Relaxed surfaces of TlBaTeBiO6 (P4/nmm)

Miller indices refer to the conventional cell with roughly a = 6.0 Å, c = 8.5 Å. A slab's termination, or an adsorbate's site, needn't be the most stable one. Unless it was free, the lattice is the bulk crystal's, which may come from another functional.

A (001) slab (4 Ba, 4 Bi, 24 O, 4 Te and 4 Tl atoms), relaxed in r2SCAN+rVV10:
40
Lattice="5.9796 0 0 0 5.9796 0 0 0 32.8632" pbc="T T F"
Tl 1.491 5.218 7.914
O 1.492 1.577 8.297
Bi 4.481 4.419 9.98
Te 1.491 1.529 10.143
O 0.145 0.076 10.195
O 2.839 0.077 10.196
O 0.115 2.878 10.407
O 2.868 2.879 10.408
O 1.491 1.381 12.133
Ba 4.482 1.435 12.12
Ba 1.491 4.507 12.149
O 4.482 4.544 12.135
O 3.12 3.092 14.015
O 5.839 3.089 14.017
O 3.124 5.819 14.119
O 5.843 5.814 14.121
Te 4.482 4.452 14.186
Bi 1.493 1.491 14.357
O 4.476 4.37 16.083
Tl 4.487 1.475 16.409
Tl 1.505 4.492 16.423
O 1.516 1.597 16.749
Bi 4.5 4.477 18.474
Te 1.51 1.516 18.646
O 2.868 0.149 18.713
O 0.149 0.153 18.711
O 0.153 2.879 18.815
O 2.872 2.875 18.817
O 1.51 1.423 20.697
Ba 4.501 1.46 20.683
Ba 1.51 4.533 20.711
O 4.501 4.586 20.699
O 3.125 3.088 22.424
O 5.877 3.089 22.424
O 3.153 5.891 22.635
O 5.847 5.891 22.637
Te 4.501 4.439 22.689
Bi 1.511 1.549 22.852
O 4.5 4.391 24.534
Tl 4.501 0.749 24.918

A (001) slab (8 Ba, 8 Bi, 48 O, 8 Te and 8 Tl atoms), relaxed in r2SCAN+rVV10 with the first 32 atoms held:
80
Lattice="5.9796 0 0 0 11.9592 0 0 0 31.1754" pbc="T T F"
O 1.495 4.485 12.435
O 1.495 10.464 12.435
Ba 1.495 1.495 12.493
Ba 4.485 4.485 12.493
Ba 1.495 7.474 12.493
Ba 4.485 10.464 12.493
O 4.485 1.495 12.551
O 4.485 7.474 12.551
O 3.116 0.126 14.43
O 5.854 0.126 14.43
O 3.116 2.864 14.43
O 5.854 2.864 14.43
O 3.116 6.106 14.43
O 5.854 6.106 14.43
O 3.116 8.843 14.43
O 5.854 8.843 14.43
Te 4.485 1.495 14.523
Te 4.485 7.474 14.523
Bi 1.495 4.485 14.744
Bi 1.495 10.464 14.744
O 4.485 1.495 16.432
O 4.485 7.474 16.432
Tl 1.495 1.495 16.759
Tl 4.485 4.485 16.759
Tl 1.495 7.474 16.759
Tl 4.485 10.464 16.759
O 1.495 4.485 17.086
O 1.495 10.464 17.086
Bi 4.485 1.495 18.774
Bi 4.485 7.474 18.774
Te 1.495 4.485 18.995
Te 1.495 10.464 18.995
Tl 4.786 4.548 7.915
Tl 1.543 7.117 8.007
Tl 1.75 1.452 8.053
O 5.165 6.962 8.086
Tl 4.812 10.571 8.151
O 4.454 1.237 8.403
O 1.337 4.408 8.6
O 1.384 10.874 8.61
Bi 4.582 7.418 10.039
Bi 4.496 1.491 10.367
O 2.882 9.243 10.442
Te 1.505 10.533 10.436
Te 1.486 4.463 10.451
O 2.876 5.774 10.499
O 0.105 9.198 10.466
O 2.863 2.992 10.594
O 2.894 0.029 10.708
O 0.04 3.036 10.672
O 0.113 5.826 10.666
O 0.039 11.945 10.753
O 0.129 3.119 19.077
O 2.861 3.12 19.078
O 0.131 5.848 19.108
O 2.859 5.849 19.108
O 0.131 9.1 19.109
O 2.86 9.101 19.109
O 0.129 11.83 19.079
O 2.861 11.83 19.079
O 4.485 1.498 20.973
O 1.495 4.392 21.02
Ba 1.495 7.475 21.032
O 1.495 10.556 21.02
Ba 1.495 1.495 21.066
Ba 4.485 4.52 21.054
O 4.485 7.474 21.119
Ba 4.485 10.429 21.054
O 3.03 6.026 22.813
O 5.94 6.026 22.813
O 3.03 8.922 22.812
O 5.939 8.923 22.812
Te 4.485 1.495 22.859
O 3.151 0.163 22.982
O 5.818 0.163 22.981
O 3.151 2.826 22.985
O 5.819 2.826 22.986
Te 4.484 7.473 23.084
Bi 1.494 4.612 23.246
Bi 1.495 10.335 23.245

A (101) slab (6 Ba, 6 Bi, 36 O, 6 Te and 6 Tl atoms), relaxed in r2SCAN+rVV10:
60
Lattice="5.9796 0 0 0 10.4184 0 0 0 30.3548" pbc="T T F"
Bi 1.495 4.568 8.214
Tl 4.485 7.029 8.525
O 0.012 3.295 8.92
O 2.977 3.295 8.92
Ba 1.495 0.782 9.11
O 4.485 1.063 9.11
O 0.133 8.617 9.273
O 2.856 8.617 9.273
O 1.495 6.122 9.58
Te 4.485 2.632 10.129
Te 1.495 7.916 10.395
O 4.485 4.271 11.061
O 3.091 1.843 11.259
O 5.878 1.843 11.259
O 1.495 9.664 11.346
Ba 4.485 9.693 11.339
O 0.136 7.321 11.637
O 2.854 7.321 11.637
Tl 1.495 4.319 11.736
Bi 4.485 6.092 12.61
Bi 1.495 1.029 12.793
O 3.119 10.218 13.83
O 5.85 10.218 13.83
Tl 4.485 2.715 13.924
Ba 1.495 7.885 14.01
O 4.485 7.878 14.042
O 0.125 5.299 14.176
O 2.865 5.299 14.176
O 1.495 2.871 14.322
Te 4.485 9.578 15.054
Te 1.495 4.518 15.3
O 4.485 0.806 16.033
O 3.115 8.797 16.179
O 5.855 8.797 16.179
O 1.495 6.217 16.313
Ba 4.485 6.211 16.345
Tl 1.495 0.963 16.431
O 0.13 3.878 16.524
O 2.86 3.878 16.524
Bi 4.485 2.648 17.561
Bi 1.495 8.004 17.745
Tl 4.485 9.777 18.619
O 3.126 6.775 18.718
O 5.844 6.775 18.718
Ba 1.495 4.403 19.016
O 4.485 4.432 19.009
O 0.101 1.834 19.096
O 2.888 1.834 19.096
O 1.495 9.824 19.294
Te 4.485 6.179 19.96
Te 1.495 1.046 20.225
O 4.485 7.974 20.774
O 3.123 5.479 21.082
O 5.846 5.479 21.082
O 1.495 2.615 21.245
Ba 4.485 2.895 21.245
O 3.002 0.382 21.435
O 5.967 0.382 21.435
Tl 1.495 7.066 21.83
Bi 4.485 9.527 22.141

A (100) slab (4 Ba, 4 Bi, 24 O, 4 Te and 4 Tl atoms), relaxed in r2SCAN+rVV10:
40
Lattice="5.9796 0 0 0 8.5316 0 0 0 27.5071" pbc="T T F"
O 3.03 6.819 8.283
O 5.939 6.819 8.283
Tl 1.495 0.078 8.504
Bi 4.485 2.133 9.35
O 4.485 4.707 9.333
Ba 1.495 4.806 9.296
Te 4.485 6.635 9.454
O 4.485 0.06 9.905
O 0.098 2.643 10.624
O 2.892 2.643 10.624
O 3.145 6.424 10.933
O 5.825 6.424 10.933
O 1.495 0.488 11.686
Te 1.495 2.356 12.049
O 1.495 4.308 12.139
Ba 4.485 4.411 12.334
Bi 1.495 6.796 12.324
Tl 4.485 0.025 12.362
O 0.121 2.325 13.366
O 2.868 2.325 13.366
O 3.111 6.206 14.141
O 5.858 6.206 14.141
Tl 1.495 8.506 15.145
Bi 4.485 1.736 15.183
Ba 1.495 4.121 15.173
O 4.485 4.224 15.368
Te 4.485 6.175 15.458
O 4.485 8.044 15.821
O 0.155 2.108 16.574
O 2.835 2.108 16.574
O 3.087 5.888 16.883
O 5.882 5.888 16.883
O 1.495 8.471 17.602
Te 1.495 1.897 18.053
Ba 4.485 3.726 18.211
O 1.495 3.825 18.174
Bi 1.495 6.399 18.157
Tl 4.485 8.454 19.003
O 0.041 1.713 19.224
O 2.949 1.713 19.224
